Relaxed structures from a DFT study of an adlayer of Cp on N/Ti-terminated TiN(100)

They can include metastable forms and reference structures, such as a clean host or a free molecule. Learned potentials proposed many of the starting structures, and made any amorphous part.

A slab (C5H5N48Ti48), relaxed in rev-vdW-DF2 with the first 48 atoms held:
106
Lattice="10.7848 0 0 -4.148 9.9552 0 0 0 25" pbc="T T F"
N 0.01 0 6
Ti 2.084 0.415 6
N 4.158 0.83 6
Ti 6.232 1.244 6
N 8.306 1.659 6
Ti -0.405 2.074 6
N 1.669 2.489 6
Ti 3.743 2.904 6
N 5.817 3.318 6
Ti 7.891 3.733 6
N -0.82 4.148 6
Ti 1.254 4.563 6
N 3.328 4.978 6
Ti 5.402 5.392 6
N 7.476 5.807 6
Ti -1.234 6.222 6
N 0.84 6.637 6
Ti 2.914 7.052 6
N 4.988 7.466 6
Ti 7.062 7.881 6
N -1.649 8.296 6
Ti 0.425 8.711 6
N 2.499 9.126 6
Ti 4.573 9.54 6
Ti 0.01 0 8.115
N 2.084 0.415 8.115
Ti 4.158 0.83 8.115
N 6.232 1.244 8.115
Ti 8.306 1.659 8.115
N -0.405 2.074 8.115
Ti 1.669 2.489 8.115
N 3.743 2.904 8.115
Ti 5.817 3.318 8.115
N 7.891 3.733 8.115
Ti -0.82 4.148 8.115
N 1.254 4.563 8.115
Ti 3.328 4.978 8.115
N 5.402 5.392 8.115
Ti 7.476 5.807 8.115
N -1.234 6.222 8.115
Ti 0.84 6.637 8.115
N 2.914 7.052 8.115
Ti 4.988 7.466 8.115
N 7.062 7.881 8.115
Ti -1.649 8.296 8.115
N 0.425 8.711 8.115
Ti 2.499 9.126 8.115
N 4.573 9.54 8.115
N 0.011 0.002 10.245
Ti 2.085 0.425 10.226
N 4.156 0.83 10.245
Ti 6.227 1.245 10.221
N 8.307 1.661 10.246
Ti -0.396 2.089 10.233
Ti 3.731 2.907 10.231
N 5.817 3.32 10.245
Ti 7.902 3.738 10.227
Ti 1.251 4.56 10.194
Ti 5.399 5.391 10.225
N 7.479 5.805 10.245
Ti -1.225 6.211 10.231
Ti 2.907 7.043 10.232
N 4.986 7.465 10.245
Ti 7.065 7.877 10.221
N -1.647 8.295 10.245
Ti 0.425 8.704 10.226
N 2.497 9.124 10.246
Ti 4.572 9.539 10.222
N 1.669 2.49 10.253
N -0.818 4.148 10.254
N 3.328 4.977 10.252
N 0.84 6.636 10.253
Ti 0.014 0.002 12.236
Ti 4.151 0.831 12.238
Ti 8.306 1.664 12.237
Ti 5.814 3.322 12.236
N 1.265 4.566 12.222
Ti 7.481 5.802 12.238
Ti 4.988 7.461 12.237
Ti -1.644 8.294 12.236
Ti 2.494 9.123 12.239
Ti 1.663 2.514 12.296
Ti -0.791 4.153 12.305
Ti 3.307 4.973 12.281
Ti 0.844 6.611 12.291
N 2.082 0.414 12.393
N 6.232 1.244 12.385
N -0.414 2.061 12.363
N 3.755 2.896 12.364
N 7.892 3.732 12.393
N 5.403 5.392 12.393
N -1.246 6.229 12.363
N 2.92 7.061 12.368
N 7.061 7.881 12.385
N 0.423 8.71 12.393
N 4.573 9.54 12.387
C 0.042 4.282 14.813
C 1.105 3.332 14.867
C 0.621 5.582 14.888
H 0.985 2.254 14.99
C 2.325 4.047 14.973
H -1.019 4.051 14.951
C 2.027 5.431 14.984
H 0.067 6.514 15.013
H 3.311 3.604 15.104
H 2.745 6.239 15.121

A slab (C5H5N48Ti48), relaxed in rev-vdW-DF2 with the first 48 atoms held:
106
Lattice="10.7848 0 0 -4.148 9.9552 0 0 0 25" pbc="T T F"
N 0.01 0 6
Ti 2.084 0.415 6
N 4.158 0.83 6
Ti 6.232 1.244 6
N 8.306 1.659 6
Ti -0.405 2.074 6
N 1.669 2.489 6
Ti 3.743 2.904 6
N 5.817 3.318 6
Ti 7.891 3.733 6
N -0.82 4.148 6
Ti 1.254 4.563 6
N 3.328 4.978 6
Ti 5.402 5.392 6
N 7.476 5.807 6
Ti -1.234 6.222 6
N 0.84 6.637 6
Ti 2.914 7.052 6
N 4.988 7.466 6
Ti 7.062 7.881 6
N -1.649 8.296 6
Ti 0.425 8.711 6
N 2.499 9.126 6
Ti 4.573 9.54 6
Ti 0.01 0 8.115
N 2.084 0.415 8.115
Ti 4.158 0.83 8.115
N 6.232 1.244 8.115
Ti 8.306 1.659 8.115
N -0.405 2.074 8.115
Ti 1.669 2.489 8.115
N 3.743 2.904 8.115
Ti 5.817 3.318 8.115
N 7.891 3.733 8.115
Ti -0.82 4.148 8.115
N 1.254 4.563 8.115
Ti 3.328 4.978 8.115
N 5.402 5.392 8.115
Ti 7.476 5.807 8.115
N -1.234 6.222 8.115
Ti 0.84 6.637 8.115
N 2.914 7.052 8.115
Ti 4.988 7.466 8.115
N 7.062 7.881 8.115
Ti -1.649 8.296 8.115
N 0.425 8.711 8.115
Ti 2.499 9.126 8.115
N 4.573 9.54 8.115
N 0.011 0.002 10.245
Ti 2.085 0.426 10.227
N 4.156 0.83 10.245
Ti 6.227 1.245 10.221
N 8.308 1.661 10.245
Ti -0.395 2.089 10.233
Ti 3.73 2.907 10.231
N 5.817 3.32 10.244
Ti 7.902 3.738 10.227
Ti 1.252 4.559 10.194
Ti 5.399 5.391 10.226
N 7.478 5.805 10.245
Ti -1.226 6.211 10.231
Ti 2.908 7.043 10.232
N 4.987 7.465 10.245
Ti 7.064 7.876 10.221
N -1.647 8.296 10.245
Ti 0.425 8.706 10.226
N 2.498 9.124 10.245
Ti 4.572 9.538 10.222
N 1.669 2.49 10.254
N -0.818 4.148 10.254
N 3.329 4.977 10.252
N 0.84 6.636 10.253
Ti 0.014 0.002 12.236
Ti 4.152 0.831 12.239
Ti 8.307 1.663 12.236
Ti 5.814 3.322 12.235
N 1.262 4.571 12.222
Ti 7.481 5.802 12.239
Ti 4.987 7.461 12.238
Ti -1.644 8.294 12.236
Ti 2.494 9.123 12.238
Ti 1.663 2.516 12.302
Ti -0.791 4.152 12.302
Ti 3.307 4.973 12.284
Ti 0.845 6.614 12.284
N 2.083 0.415 12.393
N 6.233 1.244 12.385
N -0.413 2.061 12.363
N 3.755 2.896 12.362
N 7.892 3.731 12.393
N 5.403 5.391 12.393
N -1.245 6.229 12.364
N 2.92 7.061 12.368
N 7.061 7.881 12.385
N 0.424 8.71 12.393
N 4.573 9.54 12.387
C 1.262 3.312 14.833
C 0.096 4.137 14.827
C 2.395 4.164 14.94
C 0.522 5.49 14.929
H 1.269 2.227 14.964
H -0.929 3.781 14.96
C 1.938 5.503 14.996
H 3.425 3.833 15.065
H -0.133 6.352 15.056
H 2.561 6.384 15.135

A slab (C5H5N48Ti48), relaxed in rev-vdW-DF2 with the first 48 atoms held:
106
Lattice="10.7848 0 0 -4.148 9.9552 0 0 0 25" pbc="T T F"
N 0.01 0 6
Ti 2.084 0.415 6
N 4.158 0.83 6
Ti 6.232 1.244 6
N 8.306 1.659 6
Ti -0.405 2.074 6
N 1.669 2.489 6
Ti 3.743 2.904 6
N 5.817 3.318 6
Ti 7.891 3.733 6
N -0.82 4.148 6
Ti 1.254 4.563 6
N 3.328 4.978 6
Ti 5.402 5.392 6
N 7.476 5.807 6
Ti -1.234 6.222 6
N 0.84 6.637 6
Ti 2.914 7.052 6
N 4.988 7.466 6
Ti 7.062 7.881 6
N -1.649 8.296 6
Ti 0.425 8.711 6
N 2.499 9.126 6
Ti 4.573 9.54 6
Ti 0.01 0 8.115
N 2.084 0.415 8.115
Ti 4.158 0.83 8.115
N 6.232 1.244 8.115
Ti 8.306 1.659 8.115
N -0.405 2.074 8.115
Ti 1.669 2.489 8.115
N 3.743 2.904 8.115
Ti 5.817 3.318 8.115
N 7.891 3.733 8.115
Ti -0.82 4.148 8.115
N 1.254 4.563 8.115
Ti 3.328 4.978 8.115
N 5.402 5.392 8.115
Ti 7.476 5.807 8.115
N -1.234 6.222 8.115
Ti 0.84 6.637 8.115
N 2.914 7.052 8.115
Ti 4.988 7.466 8.115
N 7.062 7.881 8.115
Ti -1.649 8.296 8.115
N 0.425 8.711 8.115
Ti 2.499 9.126 8.115
N 4.573 9.54 8.115
N 0.009 0.001 10.244
Ti 2.095 0.42 10.227
Ti 6.23 1.24 10.194
Ti -0.409 2.072 10.226
N 1.671 2.487 10.245
Ti 3.752 2.893 10.231
Ti 7.886 3.725 10.232
N -0.821 4.146 10.245
Ti 1.257 4.558 10.221
N 3.33 4.977 10.245
Ti 5.403 5.388 10.225
N 7.475 5.805 10.245
Ti -1.235 6.22 10.222
N 0.841 6.639 10.245
Ti 2.914 7.064 10.227
N 4.985 7.467 10.245
Ti 7.056 7.882 10.221
N -1.647 8.297 10.245
Ti 0.435 8.725 10.233
Ti 4.559 9.544 10.231
N 4.16 0.829 10.254
N 8.306 1.659 10.253
N 5.817 3.318 10.252
N 2.498 9.127 10.254
Ti 0.007 0.004 12.235
N 6.237 1.254 12.222
Ti 1.674 2.483 12.239
Ti -0.82 4.142 12.238
Ti 3.334 4.976 12.235
Ti 7.472 5.805 12.238
Ti 0.844 6.639 12.236
Ti 4.981 7.468 12.238
Ti -1.649 8.3 12.236
Ti 4.186 0.834 12.3
Ti 8.283 1.655 12.286
Ti 5.822 3.296 12.283
Ti 2.493 9.153 12.303
N 2.085 0.413 12.393
N -0.404 2.072 12.393
N 3.732 2.911 12.364
N 7.898 3.743 12.368
N 1.254 4.563 12.385
N 5.401 5.392 12.393
N -1.234 6.222 12.387
N 2.912 7.051 12.393
N 7.062 7.881 12.385
N 0.416 8.698 12.363
N 4.584 9.532 12.362
C 6.294 0.001 14.825
C 5.093 0.773 14.836
C 7.389 0.902 14.925
C 5.458 2.142 14.941
H 4.085 0.371 14.967
H 8.434 0.618 15.049
C 6.872 2.219 14.995
H 2.202 8.872 14.959
H 4.766 2.974 15.069
H 7.457 3.127 15.132

A slab (C5H5N48Ti48), relaxed in rev-vdW-DF2 with the first 48 atoms held:
106
Lattice="10.7848 0 0 -4.148 9.9552 0 0 0 25" pbc="T T F"
N 0.01 0 6
Ti 2.084 0.415 6
N 4.158 0.83 6
Ti 6.232 1.244 6
N 8.306 1.659 6
Ti -0.405 2.074 6
N 1.669 2.489 6
Ti 3.743 2.904 6
N 5.817 3.318 6
Ti 7.891 3.733 6
N -0.82 4.148 6
Ti 1.254 4.563 6
N 3.328 4.978 6
Ti 5.402 5.392 6
N 7.476 5.807 6
Ti -1.234 6.222 6
N 0.84 6.637 6
Ti 2.914 7.052 6
N 4.988 7.466 6
Ti 7.062 7.881 6
N -1.649 8.296 6
Ti 0.425 8.711 6
N 2.499 9.126 6
Ti 4.573 9.54 6
Ti 0.01 0 8.115
N 2.084 0.415 8.115
Ti 4.158 0.83 8.115
N 6.232 1.244 8.115
Ti 8.306 1.659 8.115
N -0.405 2.074 8.115
Ti 1.669 2.489 8.115
N 3.743 2.904 8.115
Ti 5.817 3.318 8.115
N 7.891 3.733 8.115
Ti -0.82 4.148 8.115
N 1.254 4.563 8.115
Ti 3.328 4.978 8.115
N 5.402 5.392 8.115
Ti 7.476 5.807 8.115
N -1.234 6.222 8.115
Ti 0.84 6.637 8.115
N 2.914 7.052 8.115
Ti 4.988 7.466 8.115
N 7.062 7.881 8.115
Ti -1.649 8.296 8.115
N 0.425 8.711 8.115
Ti 2.499 9.126 8.115
N 4.573 9.54 8.115
N 0.009 0.007 10.247
Ti 2.084 0.427 10.221
N 4.157 0.83 10.241
Ti 6.226 1.241 10.226
N 8.305 1.657 10.242
Ti -0.412 2.127 10.225
N 1.664 2.492 10.239
Ti 3.732 2.899 10.222
N 5.824 3.32 10.246
Ti 7.943 3.748 10.225
Ti 1.203 4.549 10.225
N 3.321 4.976 10.246
Ti 5.415 5.398 10.222
N 7.481 5.804 10.24
Ti -1.228 6.169 10.225
N 0.841 6.638 10.242
Ti 2.92 7.055 10.226
N 4.989 7.465 10.242
Ti 7.062 7.868 10.222
N -1.648 8.289 10.246
Ti 0.425 8.717 10.226
N 2.499 9.126 10.246
Ti 4.572 9.533 10.226
N -0.819 4.148 10.252
Ti 4.155 0.832 12.237
Ti 8.32 1.682 12.231
Ti 1.648 2.503 12.23
Ti 5.797 3.311 12.228
Ti 3.348 4.987 12.228
Ti 7.504 5.789 12.235
Ti 0.822 6.612 12.233
Ti 4.992 7.463 12.237
Ti -1.649 8.318 12.228
Ti 2.499 9.125 12.242
Ti -4.139 9.934 12.228
N -0.408 2.081 12.342
N 7.897 3.733 12.333
N 1.247 4.563 12.338
N -1.232 6.217 12.33
N 2.077 0.414 12.391
N 6.234 1.251 12.393
N 3.742 2.911 12.392
N 5.403 5.386 12.391
N 2.911 7.046 12.391
N 7.069 7.883 12.392
N 0.42 8.707 12.393
N 4.577 9.545 12.391
Ti -0.821 4.151 12.954
C -1.773 4.887 14.988
C -0.404 5.281 15.017
H 8.153 5.558 14.991
H -0.035 6.306 15.018
H 8.069 2.856 15.061
C -0.485 2.992 15.131
C 8.969 3.467 15.057
C 0.385 4.105 15.105
H 1.471 4.068 15.12
H -0.182 1.949 15.154

A slab (C5H5N48Ti48), relaxed in rev-vdW-DF2 with the first 48 atoms held:
106
Lattice="10.7848 0 0 -4.148 9.9552 0 0 0 25" pbc="T T F"
N 0.01 0 6
Ti 2.084 0.415 6
N 4.158 0.83 6
Ti 6.232 1.244 6
N 8.306 1.659 6
Ti -0.405 2.074 6
N 1.669 2.489 6
Ti 3.743 2.904 6
N 5.817 3.318 6
Ti 7.891 3.733 6
N -0.82 4.148 6
Ti 1.254 4.563 6
N 3.328 4.978 6
Ti 5.402 5.392 6
N 7.476 5.807 6
Ti -1.234 6.222 6
N 0.84 6.637 6
Ti 2.914 7.052 6
N 4.988 7.466 6
Ti 7.062 7.881 6
N -1.649 8.296 6
Ti 0.425 8.711 6
N 2.499 9.126 6
Ti 4.573 9.54 6
Ti 0.01 0 8.115
N 2.084 0.415 8.115
Ti 4.158 0.83 8.115
N 6.232 1.244 8.115
Ti 8.306 1.659 8.115
N -0.405 2.074 8.115
Ti 1.669 2.489 8.115
N 3.743 2.904 8.115
Ti 5.817 3.318 8.115
N 7.891 3.733 8.115
Ti -0.82 4.148 8.115
N 1.254 4.563 8.115
Ti 3.328 4.978 8.115
N 5.402 5.392 8.115
Ti 7.476 5.807 8.115
N -1.234 6.222 8.115
Ti 0.84 6.637 8.115
N 2.914 7.052 8.115
Ti 4.988 7.466 8.115
N 7.062 7.881 8.115
Ti -1.649 8.296 8.115
N 0.425 8.711 8.115
Ti 2.499 9.126 8.115
N 4.573 9.54 8.115
Ti 2.085 0.419 10.194
Ti 6.222 1.24 10.226
N 8.307 1.658 10.244
Ti -0.391 2.07 10.231
Ti 3.733 2.89 10.233
N 5.815 3.317 10.245
Ti 7.896 3.733 10.221
N -0.817 4.147 10.245
Ti 1.254 4.551 10.227
N 3.328 4.976 10.246
Ti 5.404 5.394 10.222
N 7.478 5.809 10.245
Ti -1.235 6.226 10.225
N 0.838 6.637 10.245
Ti 2.911 7.056 10.221
N 4.989 7.468 10.246
Ti 7.066 7.89 10.232
Ti 0.417 8.721 10.231
N 2.498 9.128 10.245
Ti 4.578 9.543 10.226
N 0.01 0.001 10.253
N 4.157 0.83 10.253
N 1.67 2.488 10.254
N -1.649 8.296 10.252
N 2.083 0.405 12.222
Ti 8.309 1.656 12.235
Ti 5.817 3.315 12.236
Ti -0.813 4.146 12.238
Ti 3.324 4.976 12.237
Ti 7.481 5.81 12.238
Ti 0.834 6.639 12.236
Ti 4.988 7.473 12.239
Ti 2.494 9.131 12.239
Ti 0.034 0.005 12.289
Ti 4.131 0.826 12.298
Ti 1.676 2.461 12.305
Ti -1.654 8.318 12.281
N 6.231 1.246 12.393
N -0.416 2.082 12.362
N 3.751 2.917 12.362
N 7.891 3.734 12.385
N 1.256 4.563 12.393
N 5.402 5.393 12.387
N -1.233 6.222 12.393
N 2.914 7.051 12.385
N 7.055 7.872 12.368
N 0.436 8.703 12.364
N 4.572 9.542 12.393
C 1.918 1.656 14.812
C 0.906 0.657 14.898
C 3.182 0.996 14.855
H 1.761 2.731 14.95
H -0.161 0.847 15.022
H 4.149 1.489 14.98
C -2.606 9.35 14.991
C -1.205 9.557 14.966
H -3.108 8.393 15.129
H -0.442 8.791 15.098

A slab (C10H10N48Ti48), relaxed in rev-vdW-DF2 with the first 48 atoms held:
116
Lattice="10.7848 0 0 -4.148 9.9552 0 0 0 25" pbc="T T F"
N 0.01 0 6
Ti 2.084 0.415 6
N 4.158 0.83 6
Ti 6.232 1.244 6
N 8.306 1.659 6
Ti -0.405 2.074 6
N 1.669 2.489 6
Ti 3.743 2.904 6
N 5.817 3.318 6
Ti 7.891 3.733 6
N -0.82 4.148 6
Ti 1.254 4.563 6
N 3.328 4.978 6
Ti 5.402 5.392 6
N 7.476 5.807 6
Ti -1.234 6.222 6
N 0.84 6.637 6
Ti 2.914 7.052 6
N 4.988 7.466 6
Ti 7.062 7.881 6
N -1.649 8.296 6
Ti 0.425 8.711 6
N 2.499 9.126 6
Ti 4.573 9.54 6
Ti 0.01 0 8.115
N 2.084 0.415 8.115
Ti 4.158 0.83 8.115
N 6.232 1.244 8.115
Ti 8.306 1.659 8.115
N -0.405 2.074 8.115
Ti 1.669 2.489 8.115
N 3.743 2.904 8.115
Ti 5.817 3.318 8.115
N 7.891 3.733 8.115
Ti -0.82 4.148 8.115
N 1.254 4.563 8.115
Ti 3.328 4.978 8.115
N 5.402 5.392 8.115
Ti 7.476 5.807 8.115
N -1.234 6.222 8.115
Ti 0.84 6.637 8.115
N 2.914 7.052 8.115
Ti 4.988 7.466 8.115
N 7.062 7.881 8.115
Ti -1.649 8.296 8.115
N 0.425 8.711 8.115
Ti 2.499 9.126 8.115
N 4.573 9.54 8.115
Ti 2.072 0.413 10.238
N 4.154 0.828 10.248
Ti 6.232 1.245 10.218
N 8.309 1.66 10.248
Ti -0.396 2.075 10.239
Ti 3.732 2.909 10.229
N 5.817 3.322 10.246
Ti 7.902 3.744 10.23
Ti 1.248 4.567 10.196
Ti 5.401 5.402 10.236
Ti -1.232 6.221 10.241
Ti 2.914 7.045 10.237
Ti 7.065 7.88 10.196
Ti 0.416 8.699 10.23
N 2.498 9.123 10.247
Ti 4.586 9.534 10.229
N 0.011 0.001 10.255
N 1.667 2.488 10.256
N -0.82 4.148 10.255
N 3.329 4.979 10.254
N 7.478 5.806 10.255
N 0.839 6.638 10.256
N 4.986 7.465 10.255
N -1.649 8.296 10.255
Ti 4.15 0.827 12.237
Ti 8.312 1.663 12.238
Ti 5.818 3.325 12.235
N 1.265 4.566 12.218
N 7.061 7.871 12.219
Ti 2.496 9.12 12.236
Ti 1.659 2.511 12.296
Ti -0.798 4.156 12.301
Ti 3.308 4.979 12.288
Ti 7.476 5.824 12.285
N -1.236 6.223 12.348
Ti 0.839 6.617 12.299
Ti 5.011 7.468 12.297
Ti -1.669 8.29 12.29
Ti -4.13 9.93 12.306
N 2.089 0.426 12.372
N 6.231 1.245 12.38
N -0.412 2.062 12.372
N 3.755 2.896 12.362
N 7.892 3.733 12.4
N 5.394 5.381 12.369
N 2.921 7.065 12.368
N 0.422 8.712 12.4
N 4.559 9.551 12.356
C 0.097 4.333 14.825
C 6.78 9.097 14.809
C 1.152 3.377 14.876
C 0.685 5.631 14.872
C 5.782 8.077 14.861
C -2.733 8.461 14.887
H -0.045 0.21 14.957
H 1.026 2.302 15.018
H -0.965 4.109 14.968
C 2.379 4.085 14.96
C 2.092 5.47 14.958
H 0.144 6.57 15.009
C 6.441 6.828 14.97
C 7.838 7.062 14.979
H 4.712 8.25 14.988
H -1.779 8.975 15.023
H 3.362 3.635 15.097
H 5.953 5.863 15.101
H -2.176 6.309 15.136
H 2.816 6.273 15.09

A slab (C10H10N48Ti48), relaxed in rev-vdW-DF2 with the first 48 atoms held:
116
Lattice="10.7848 0 0 -4.148 9.9552 0 0 0 25" pbc="T T F"
N 0.01 0 6
Ti 2.084 0.415 6
N 4.158 0.83 6
Ti 6.232 1.244 6
N 8.306 1.659 6
Ti -0.405 2.074 6
N 1.669 2.489 6
Ti 3.743 2.904 6
N 5.817 3.318 6
Ti 7.891 3.733 6
N -0.82 4.148 6
Ti 1.254 4.563 6
N 3.328 4.978 6
Ti 5.402 5.392 6
N 7.476 5.807 6
Ti -1.234 6.222 6
N 0.84 6.637 6
Ti 2.914 7.052 6
N 4.988 7.466 6
Ti 7.062 7.881 6
N -1.649 8.296 6
Ti 0.425 8.711 6
N 2.499 9.126 6
Ti 4.573 9.54 6
Ti 0.01 0 8.115
N 2.084 0.415 8.115
Ti 4.158 0.83 8.115
N 6.232 1.244 8.115
Ti 8.306 1.659 8.115
N -0.405 2.074 8.115
Ti 1.669 2.489 8.115
N 3.743 2.904 8.115
Ti 5.817 3.318 8.115
N 7.891 3.733 8.115
Ti -0.82 4.148 8.115
N 1.254 4.563 8.115
Ti 3.328 4.978 8.115
N 5.402 5.392 8.115
Ti 7.476 5.807 8.115
N -1.234 6.222 8.115
Ti 0.84 6.637 8.115
N 2.914 7.052 8.115
Ti 4.988 7.466 8.115
N 7.062 7.881 8.115
Ti -1.649 8.296 8.115
N 0.425 8.711 8.115
Ti 2.499 9.126 8.115
N 4.573 9.54 8.115
Ti 2.079 0.425 10.231
N 4.158 0.829 10.248
Ti 6.236 1.235 10.231
Ti -0.401 2.08 10.242
Ti 3.733 2.904 10.231
N 5.818 3.32 10.246
Ti 7.903 3.731 10.231
Ti 1.251 4.559 10.195
Ti 5.397 5.402 10.231
N 7.476 5.806 10.248
Ti -1.23 6.213 10.23
Ti 2.917 7.058 10.242
Ti 7.052 7.881 10.23
N -1.648 8.297 10.246
Ti 0.437 8.71 10.231
Ti 4.57 9.537 10.195
N 0.011 0.002 10.255
N 8.308 1.661 10.255
N 1.667 2.489 10.255
N -0.819 4.146 10.256
N 3.329 4.98 10.255
N 0.841 6.639 10.255
N 4.986 7.466 10.256
N 2.499 9.124 10.255
Ti 4.156 0.827 12.241
Ti 5.819 3.321 12.235
N 1.259 4.572 12.219
Ti 7.474 5.804 12.241
Ti -1.647 8.299 12.235
N 4.581 9.547 12.219
Ti 8.311 1.64 12.286
N -0.406 2.072 12.345
Ti 1.662 2.511 12.303
Ti -0.797 4.149 12.304
Ti 3.31 4.975 12.286
Ti 0.845 6.619 12.285
N 2.912 7.05 12.345
Ti 4.98 7.488 12.303
Ti 2.522 9.127 12.303
Ti 6.63 9.953 12.285
N 2.084 0.414 12.4
N 6.222 1.252 12.36
N 3.754 2.897 12.361
N 7.891 3.732 12.4
N 5.402 5.391 12.4
N -1.245 6.23 12.359
N 7.073 7.874 12.359
N 0.425 8.71 12.4
C 1.322 3.342 14.821
C 0.104 4.091 14.828
C 4.57 8.301 14.83
C 3.413 9.14 14.819
C 8.003 0.533 14.917
C 2.398 4.266 14.92
C 0.443 5.466 14.933
C 5.711 9.14 14.937
C 9.417 0.529 14.988
H 7.357 1.402 15.05
H 1.405 2.26 14.959
H -0.898 3.675 14.966
C 1.853 5.572 14.988
H 4.569 7.216 14.968
H 2.381 8.803 14.957
H 10.051 1.399 15.142
H 3.448 4.002 15.055
H -0.266 6.284 15.065
H 2.416 6.489 15.143
H 6.737 8.798 15.07

A slab (C10H10N48Ti48), relaxed in rev-vdW-DF2 with the first 48 atoms held:
116
Lattice="10.7848 0 0 -4.148 9.9552 0 0 0 25" pbc="T T F"
N 0.01 0 6
Ti 2.084 0.415 6
N 4.158 0.83 6
Ti 6.232 1.244 6
N 8.306 1.659 6
Ti -0.405 2.074 6
N 1.669 2.489 6
Ti 3.743 2.904 6
N 5.817 3.318 6
Ti 7.891 3.733 6
N -0.82 4.148 6
Ti 1.254 4.563 6
N 3.328 4.978 6
Ti 5.402 5.392 6
N 7.476 5.807 6
Ti -1.234 6.222 6
N 0.84 6.637 6
Ti 2.914 7.052 6
N 4.988 7.466 6
Ti 7.062 7.881 6
N -1.649 8.296 6
Ti 0.425 8.711 6
N 2.499 9.126 6
Ti 4.573 9.54 6
Ti 0.01 0 8.115
N 2.084 0.415 8.115
Ti 4.158 0.83 8.115
N 6.232 1.244 8.115
Ti 8.306 1.659 8.115
N -0.405 2.074 8.115
Ti 1.669 2.489 8.115
N 3.743 2.904 8.115
Ti 5.817 3.318 8.115
N 7.891 3.733 8.115
Ti -0.82 4.148 8.115
N 1.254 4.563 8.115
Ti 3.328 4.978 8.115
N 5.402 5.392 8.115
Ti 7.476 5.807 8.115
N -1.234 6.222 8.115
Ti 0.84 6.637 8.115
N 2.914 7.052 8.115
Ti 4.988 7.466 8.115
N 7.062 7.881 8.115
Ti -1.649 8.296 8.115
N 0.425 8.711 8.115
Ti 2.499 9.126 8.115
N 4.573 9.54 8.115
Ti 2.077 0.422 10.231
N 4.158 0.829 10.248
Ti 6.239 1.24 10.232
Ti -0.405 2.074 10.241
Ti 3.736 2.908 10.232
N 5.817 3.319 10.247
Ti 7.897 3.725 10.231
Ti 1.255 4.562 10.195
Ti 5.393 5.395 10.231
N 7.475 5.805 10.247
Ti -1.229 6.218 10.229
Ti 2.913 7.051 10.241
Ti 7.056 7.885 10.229
N -1.648 8.298 10.247
Ti 0.434 8.708 10.231
Ti 4.572 9.54 10.195
N 0.011 0.002 10.255
N 8.308 1.659 10.255
N 1.667 2.488 10.255
N -0.821 4.146 10.255
N 3.328 4.979 10.255
N 0.841 6.639 10.255
N 4.986 7.464 10.255
N 2.499 9.124 10.255
Ti 4.156 0.827 12.239
Ti 5.819 3.321 12.239
N 1.244 4.569 12.218
Ti 7.474 5.803 12.237
Ti -1.647 8.3 12.237
N 4.582 9.534 12.218
Ti 8.312 1.636 12.296
N -0.405 2.074 12.344
Ti 1.663 2.512 12.297
Ti -0.802 4.148 12.292
Ti 3.305 4.974 12.297
Ti 0.846 6.62 12.292
N 2.913 7.051 12.344
Ti 4.981 7.483 12.292
Ti 2.522 9.128 12.297
Ti 6.629 9.954 12.292
N 2.084 0.416 12.4
N 6.223 1.25 12.364
N 3.752 2.898 12.364
N 7.891 3.731 12.4
N 5.401 5.391 12.4
N -1.247 6.23 12.356
N 7.074 7.873 12.356
N 0.426 8.712 12.4
C 8.351 0.689 14.842
C 1.63 3.458 14.843
C 2.415 4.648 14.842
C 3.407 9.461 14.843
C 9.717 0.294 14.913
C 0.261 3.84 14.915
C 1.524 5.757 14.913
C 4.287 8.345 14.914
H 7.97 1.704 14.987
H 2.019 2.446 14.987
H 3.499 4.688 14.987
C 0.202 5.254 14.962
C 5.614 8.835 14.962
H 2.323 9.43 14.987
H -0.217 0.961 15.052
H -0.583 3.165 15.052
H -0.7 5.849 15.091
H 1.812 6.799 15.051
H 3.99 7.306 15.052
H 6.511 8.232 15.091
